Relaxed structures: Fm-3m CaS(100) on Pnma SrZrO3(001)

6 cells of CaS(100) on 2 of SrZrO3(001), with [011] along [010]; the film is strained by +2.1% and −3.4% in the plane and +0.4% along its normal. The learned potential PET-MAD placed the film on the substrate, for up to three pairs of terminations. DFT then relaxed up to 6 Å on each side of the interface, with the rest of the substrate held and the rest of the film rigid, and the same atoms of each slab alone.

The interface (42 Ca, 84 O, 42 S, 28 Sr and 28 Zr atoms), relaxed in r2SCAN+rVV10:
224
Lattice="0 8.203 0 -11.6516 0 0 0 0 51.84" pbc="T T F"
O -9.732 0.054 6.556
O -3.907 0.054 6.556
O -9.732 4.051 6.556
O -3.906 4.051 6.556
O -6.043 6.154 7.059
O -0.218 6.154 7.059
Sr -8.597 6.155 7.268
Sr -2.771 6.155 7.268
Sr -8.569 2.054 7.43
Sr -2.743 2.054 7.43
O -6.005 2.052 7.505
O -0.179 2.052 7.505
Zr -11.409 4.15 7.499
Zr -5.583 4.15 7.499
Zr -11.409 8.158 7.498
Zr -5.584 8.158 7.498
O -7.525 4.293 8.652
O -1.699 4.293 8.652
O -7.524 8.012 8.652
O -1.698 8.012 8.652
O -10.53 4.355 9.253
O -4.704 4.355 9.253
O -10.528 7.947 9.25
O -4.703 7.947 9.25
O -8.913 2.052 9.924
O -3.087 2.052 9.924
Zr -8.702 0.008 10.323
Zr -2.876 0.008 10.323
Zr -8.701 4.094 10.324
Zr -2.876 4.094 10.324
Sr -11.468 2.052 10.385
Sr -5.642 2.052 10.385
Sr -6.022 6.154 10.357
Sr -0.196 6.154 10.357
O -8.619 6.153 10.733
O -2.793 6.153 10.733
O -7.064 0.313 11.576
O -1.238 0.313 11.576
O -7.064 3.789 11.576
O -1.238 3.789 11.576
O -9.977 0.313 12.012
O -4.151 0.313 12.012
O -9.977 3.789 12.012
O -4.151 3.789 12.012
O -11.544 6.152 12.819
O -5.718 6.152 12.819
Zr -5.826 0 13.24
Zr 0 0 13.24
Sr -8.561 2.051 13.204
Sr -2.735 2.051 13.204
Zr -5.826 4.102 13.24
Zr 0 4.102 13.24
Sr -8.917 6.152 13.275
Sr -3.091 6.152 13.275
O -5.933 2.051 13.66
O -0.107 2.051 13.66
O -7.5 4.414 14.467
O -1.675 4.414 14.467
O -7.5 7.89 14.467
O -1.675 7.89 14.467
O -10.413 4.414 14.903
O -4.588 4.414 14.903
O -10.413 7.89 14.903
O -4.588 7.89 14.903
O -8.846 2.051 15.71
O -3.02 2.051 15.71
Zr -8.739 0 16.131
Zr -2.913 0 16.131
Zr -8.739 4.102 16.131
Zr -2.913 4.102 16.131
Sr -6.004 6.152 16.095
Sr -0.178 6.152 16.095
Sr -11.474 2.051 16.166
Sr -5.648 2.051 16.166
O -8.631 6.152 16.551
O -2.806 6.152 16.551
O -7.064 0.313 17.358
O -1.238 0.313 17.358
O -7.064 3.789 17.358
O -1.238 3.789 17.358
O -9.977 0.313 17.794
O -4.151 0.313 17.794
O -9.977 3.789 17.794
O -4.151 3.789 17.794
O -11.544 6.152 18.601
O -5.718 6.152 18.601
Zr -5.826 0 19.022
Zr 0 0 19.022
Sr -8.561 2.051 18.986
Sr -2.735 2.051 18.986
Zr -5.826 4.102 19.022
Zr 0 4.102 19.022
Sr -8.917 6.152 19.057
Sr -3.091 6.152 19.057
O -5.933 2.051 19.442
O -0.107 2.051 19.442
O -7.5 4.414 20.249
O -1.675 4.414 20.249
O -7.5 7.89 20.249
O -1.675 7.89 20.249
O -10.383 4.391 20.691
O -4.586 4.39 20.704
O -10.383 7.914 20.691
O -4.586 7.914 20.704
O -8.81 2.051 21.557
O -3.056 2.051 21.563
Sr -0.244 6.152 21.761
Sr -11.446 2.051 21.878
Sr -5.632 2.051 21.89
Zr -8.73 4.12 21.934
Sr -5.971 6.152 21.894
Zr -8.73 8.184 21.934
Zr -2.952 4.112 21.974
Zr -2.952 8.192 21.974
O -8.519 6.152 22.311
O -2.798 6.152 22.314
O -1.076 0.192 22.9
O -1.076 3.909 22.9
O -6.864 0.208 22.989
O -6.864 3.892 22.989
O -9.759 0.148 23.702
O -9.759 3.953 23.702
O -3.972 0.145 23.768
O -3.972 3.956 23.769
O -11.486 6.152 24.29
Zr -0.064 0.004 24.56
Zr -0.064 4.097 24.56
O -5.64 6.152 24.644
Zr -5.991 0.042 24.73
O -11.495 2.05 24.67
Zr -5.991 4.059 24.73
Sr -8.852 6.152 24.871
O -5.566 2.05 25.033
Sr -2.925 6.152 24.968
Sr -8.881 2.05 25.108
Sr -2.843 2.05 25.152
O -7.654 4.131 25.8
O -1.542 4.169 25.844
O -1.542 8.135 25.844
O -7.653 8.173 25.8
S -10.379 6.151 27.683
S -10.352 2.05 27.873
Ca -8.316 4.126 28.047
Ca -0.821 4.122 28.012
Ca -8.316 8.177 28.047
Ca -0.821 8.181 28.013
S -2.748 2.05 28.205
S -2.78 6.152 28.206
S -6.462 2.05 28.314
S -6.42 6.151 28.274
Ca -4.613 0.011 28.486
Ca -4.613 4.088 28.486
Ca -10.398 2.05 30.89
S -0.684 4.106 30.942
Ca -10.406 6.152 30.939
S -0.684 8.198 30.942
S -8.493 4.114 30.982
Ca -2.62 6.152 31.042
S -8.493 8.189 30.982
S -4.575 0.004 31.143
Ca -6.569 2.05 31.071
Ca -2.61 2.05 31.05
S -4.575 4.097 31.143
Ca -6.555 6.152 31.064
Ca -8.468 -0.001 33.869
Ca -4.584 -0.001 33.869
Ca -0.7 -0.001 33.869
S -10.41 2.05 33.869
S -6.526 2.05 33.869
S -2.642 2.05 33.869
Ca -8.468 4.101 33.869
Ca -4.584 4.101 33.869
Ca -0.7 4.101 33.869
S -10.41 6.152 33.869
S -6.526 6.152 33.869
S -2.642 6.152 33.869
S -8.468 -0.001 36.723
S -4.584 -0.001 36.723
S -0.7 -0.001 36.723
Ca -10.41 2.05 36.723
Ca -6.526 2.05 36.723
Ca -2.642 2.05 36.723
S -8.468 4.101 36.723
S -4.584 4.101 36.723
S -0.7 4.101 36.723
Ca -10.41 6.152 36.723
Ca -6.526 6.152 36.723
Ca -2.642 6.152 36.723
Ca -8.468 -0.001 39.577
Ca -4.584 -0.001 39.577
Ca -0.7 -0.001 39.577
S -10.41 2.05 39.577
S -6.526 2.05 39.577
S -2.642 2.05 39.577
Ca -8.468 4.101 39.577
Ca -4.584 4.101 39.577
Ca -0.7 4.101 39.577
S -10.41 6.152 39.577
S -6.526 6.152 39.577
S -2.642 6.152 39.577
Ca -10.408 2.049 42.439
Ca -6.524 2.049 42.439
Ca -2.64 2.049 42.439
S -8.467 4.1 42.403
S -4.583 4.1 42.403
S -0.699 4.1 42.403
Ca -10.408 6.151 42.439
Ca -6.524 6.151 42.439
Ca -2.64 6.151 42.439
S -8.467 8.202 42.403
S -4.583 8.202 42.403
S -0.699 8.202 42.403
Ca -8.464 4.098 45.201
Ca -4.58 4.098 45.201
Ca -0.696 4.098 45.201
Ca -8.464 8.2 45.201
Ca -4.58 8.2 45.201
Ca -0.696 8.2 45.201
S -10.406 2.048 45.284
S -6.522 2.048 45.284
S -2.639 2.048 45.284
S -10.406 6.15 45.284
S -6.522 6.15 45.284
S -2.639 6.15 45.284

The strained slab of Fm-3m CaS(100) alone (42 Ca and 42 S atoms), relaxed in r2SCAN+rVV10:
84
Lattice="0 8.203 0 -11.6516 0 0 0 0 30.24" pbc="T T F"
S -10.413 2.052 6.557
S -6.529 2.052 6.557
S -2.645 2.052 6.557
S -10.413 6.153 6.557
S -6.529 6.153 6.557
S -2.645 6.153 6.557
Ca -8.471 0.001 6.651
Ca -4.587 0.001 6.651
Ca -0.703 0.001 6.651
Ca -8.471 4.102 6.651
Ca -4.587 4.102 6.651
Ca -0.703 4.102 6.651
S -8.472 0.002 9.434
S -4.588 0.002 9.434
S -0.704 0.002 9.434
Ca -10.414 2.052 9.411
Ca -6.53 2.052 9.411
Ca -2.646 2.052 9.411
S -8.472 4.103 9.434
S -4.588 4.103 9.434
S -0.704 4.103 9.434
Ca -10.414 6.154 9.411
Ca -6.53 6.154 9.411
Ca -2.646 6.154 9.411
Ca -8.473 0.003 12.266
Ca -4.589 0.003 12.266
Ca -0.705 0.003 12.266
S -10.415 2.054 12.266
S -6.531 2.054 12.266
S -2.647 2.054 12.266
Ca -8.473 4.104 12.266
Ca -4.589 4.104 12.266
Ca -0.705 4.104 12.266
S -10.415 6.155 12.266
S -6.531 6.155 12.266
S -2.647 6.155 12.266
S -8.473 0.003 15.12
S -4.589 0.003 15.12
S -0.705 0.003 15.12
Ca -10.415 2.054 15.12
Ca -6.531 2.054 15.12
Ca -2.647 2.054 15.12
S -8.473 4.104 15.12
S -4.589 4.104 15.12
S -0.705 4.104 15.12
Ca -10.415 6.155 15.12
Ca -6.531 6.155 15.12
Ca -2.647 6.155 15.12
Ca -8.473 0.003 17.974
Ca -4.589 0.003 17.974
Ca -0.705 0.003 17.974
S -10.415 2.054 17.974
S -6.531 2.054 17.974
S -2.647 2.054 17.974
Ca -8.473 4.104 17.974
Ca -4.589 4.104 17.974
Ca -0.705 4.104 17.974
S -10.415 6.155 17.974
S -6.531 6.155 17.974
S -2.647 6.155 17.974
S -8.472 0.002 20.8
S -4.588 0.002 20.8
S -0.704 0.002 20.8
Ca -10.413 2.052 20.836
Ca -6.529 2.052 20.836
Ca -2.645 2.052 20.836
S -8.472 4.104 20.8
S -4.588 4.104 20.8
S -0.704 4.104 20.8
Ca -10.413 6.154 20.836
Ca -6.529 6.154 20.836
Ca -2.645 6.154 20.836
Ca -8.469 0 23.598
Ca -4.585 0 23.598
Ca -0.701 0 23.598
Ca -8.469 4.101 23.598
Ca -4.585 4.101 23.598
Ca -0.701 4.101 23.598
S -10.411 2.051 23.681
S -6.527 2.051 23.681
S -2.643 2.051 23.681
S -10.411 6.153 23.681
S -6.527 6.153 23.681
S -2.643 6.153 23.681

The interface (42 Ca, 84 O, 42 S, 28 Sr and 28 Zr atoms), relaxed in r2SCAN+rVV10:
224
Lattice="0 8.203 0 -11.6516 0 0 0 0 53.76" pbc="T T F"
O -7.798 0.058 7.453
O -1.972 0.058 7.453
O -9.795 3.995 7.576
O -3.969 3.995 7.576
O -11.533 6.17 8.128
O -5.707 6.17 8.128
Sr -8.857 6.202 8.41
Sr -3.032 6.202 8.41
Sr -8.7 2.092 8.502
Sr -2.874 2.092 8.502
Zr -6.155 8.143 8.477
Zr -0.329 8.143 8.477
Zr -11.448 4.144 8.566
Zr -5.622 4.144 8.566
O -5.961 2.047 8.69
O -0.136 2.047 8.69
O -7.567 4.371 9.652
O -1.741 4.371 9.652
O -10.204 8.005 9.916
O -4.378 8.005 9.916
O -7.256 7.757 10.042
O -1.43 7.757 10.042
O -10.532 4.295 10.312
O -4.706 4.295 10.312
O -8.798 2.05 11.007
O -2.972 2.05 11.007
Sr -11.504 2.05 11.401
Sr -5.678 2.05 11.401
Zr -8.694 4.105 11.393
Zr -2.868 4.105 11.393
Sr -5.908 6.191 11.407
Sr -0.083 6.191 11.407
Zr -8.762 8.201 11.406
Zr -2.936 8.201 11.406
O -8.745 6.142 11.828
O -2.919 6.142 11.828
O -7.064 0.313 12.637
O -1.238 0.313 12.637
O -7.064 3.789 12.637
O -1.238 3.789 12.637
O -9.977 0.313 13.074
O -4.151 0.313 13.074
O -9.977 3.789 13.074
O -4.151 3.789 13.074
O -11.544 6.152 13.881
O -5.718 6.152 13.881
Zr -5.826 0 14.301
Zr 0 0 14.301
Sr -8.561 2.051 14.265
Sr -2.735 2.051 14.265
Zr -5.826 4.102 14.301
Zr 0 4.102 14.301
Sr -8.917 6.152 14.337
Sr -3.091 6.152 14.337
O -5.933 2.051 14.722
O -0.107 2.051 14.722
O -7.5 4.414 15.528
O -1.675 4.414 15.528
O -7.5 7.89 15.528
O -1.675 7.89 15.528
O -10.413 4.414 15.965
O -4.588 4.414 15.965
O -10.413 7.89 15.965
O -4.588 7.89 15.965
O -8.846 2.051 16.772
O -3.02 2.051 16.772
Zr -8.739 0 17.192
Zr -2.913 0 17.192
Sr -11.474 2.051 17.228
Sr -5.648 2.051 17.228
Zr -8.739 4.102 17.192
Zr -2.913 4.102 17.192
Sr -6.004 6.152 17.157
Sr -0.178 6.152 17.157
O -8.631 6.152 17.613
O -2.806 6.152 17.613
O -7.064 0.313 18.419
O -1.238 0.313 18.419
O -7.064 3.789 18.419
O -1.238 3.789 18.419
O -9.977 0.313 18.856
O -4.151 0.313 18.856
O -9.977 3.789 18.856
O -4.151 3.789 18.856
O -11.544 6.152 19.663
O -5.718 6.152 19.663
Sr -8.561 2.051 20.047
Sr -2.735 2.051 20.047
Zr -5.826 0 20.083
Zr 0 0 20.083
Zr -5.826 4.102 20.083
Zr 0 4.102 20.083
Sr -8.917 6.152 20.119
Sr -3.091 6.152 20.119
O -5.933 2.051 20.504
O -0.107 2.051 20.504
O -7.5 4.414 21.31
O -1.675 4.414 21.31
O -7.5 7.89 21.31
O -1.675 7.89 21.31
O -10.355 7.866 21.632
O -4.505 7.873 21.625
O -10.435 4.318 21.771
O -4.611 4.314 21.808
O -8.572 2.055 22.615
O -2.802 2.054 22.66
Zr -8.747 8.2 22.933
Sr -5.785 2.103 22.995
Sr 0.001 2.125 22.975
Zr -8.767 4.122 22.961
Zr -2.954 4.122 23.039
Sr -5.887 6.211 22.977
Sr -0.101 6.18 22.96
Zr -2.905 8.194 22.994
O -8.821 6.15 23.308
O -2.95 6.145 23.355
O -6.925 4.085 24.032
O -1.102 4.047 24.083
O -4.565 0.281 24.205
O -10.349 0.439 24.2
O -7.457 0.016 24.558
O -1.597 0.023 24.634
O -9.888 3.778 24.687
O -4.034 3.867 24.839
O -11.343 6.179 25.542
O -5.651 6.154 25.613
Zr -11.33 0.067 25.82
Zr -5.653 0.054 25.805
O -6.063 2.069 25.834
Zr -6.053 4.118 25.781
Zr -0.075 4.112 25.762
Sr -8.728 6.231 25.835
Sr -8.621 2.062 25.907
O -0.225 2.027 26.008
Sr -2.947 6.215 25.992
Sr -2.787 2.099 26.152
O -7.749 4.248 26.804
O -9.625 0.091 26.862
O -1.613 4.355 26.933
O -4.091 0.121 26.972
S -6.715 6.498 29.021
Ca -8.818 0.231 29.099
S -10.625 2.397 29.116
Ca -8.552 4.339 29.07
S -10.691 6.357 29.13
Ca -4.717 0.259 29.2
S -6.691 2.264 29.169
S -2.866 2.317 29.243
Ca -0.998 4.374 29.174
S -2.851 6.414 29.258
Ca -0.905 0.289 29.442
Ca -4.804 4.382 29.448
S -8.72 0.27 32.008
Ca -6.764 2.286 32.019
Ca -10.598 2.378 32.008
S -8.645 4.39 32.002
Ca -10.614 6.382 32.014
Ca -6.766 6.476 32.008
S -4.79 0.27 32.074
S -0.897 0.286 32.102
Ca -2.861 2.328 32.088
S -4.822 4.387 32.104
S -0.929 4.37 32.071
Ca -2.852 6.428 32.085
Ca -8.685 0.279 34.892
Ca -4.801 0.279 34.892
Ca -0.917 0.279 34.892
S -10.627 2.329 34.892
S -6.743 2.329 34.892
S -2.859 2.329 34.892
Ca -8.685 4.38 34.892
Ca -4.801 4.38 34.892
Ca -0.917 4.38 34.892
S -10.627 6.431 34.892
S -6.743 6.431 34.892
S -2.859 6.431 34.892
S -8.685 0.279 37.746
S -4.801 0.279 37.746
S -0.917 0.279 37.746
Ca -10.627 2.329 37.746
Ca -6.743 2.329 37.746
Ca -2.859 2.329 37.746
S -8.685 4.38 37.746
S -4.801 4.38 37.746
S -0.917 4.38 37.746
Ca -10.627 6.431 37.746
Ca -6.743 6.431 37.746
Ca -2.859 6.431 37.746
Ca -8.685 0.279 40.6
Ca -4.801 0.279 40.6
Ca -0.917 0.279 40.6
S -10.627 2.329 40.6
S -6.743 2.329 40.6
S -2.859 2.329 40.6
Ca -8.685 4.38 40.6
Ca -4.801 4.38 40.6
Ca -0.917 4.38 40.6
S -10.627 6.431 40.6
S -6.743 6.431 40.6
S -2.859 6.431 40.6
S -8.684 0.278 43.426
S -4.8 0.278 43.426
S -0.916 0.278 43.426
S -8.684 4.379 43.426
S -4.8 4.379 43.426
S -0.916 4.379 43.426
Ca -10.625 2.328 43.462
Ca -6.741 2.328 43.462
Ca -2.857 2.328 43.462
Ca -10.625 6.43 43.462
Ca -6.741 6.43 43.462
Ca -2.857 6.43 43.462
Ca -8.681 0.276 46.224
Ca -4.797 0.276 46.224
Ca -0.913 0.276 46.224
Ca -8.681 4.377 46.224
Ca -4.797 4.377 46.224
Ca -0.913 4.377 46.224
S -10.623 2.327 46.307
S -6.739 2.327 46.307
S -2.856 2.327 46.307
S -10.623 6.429 46.307
S -6.739 6.429 46.307
S -2.856 6.429 46.307
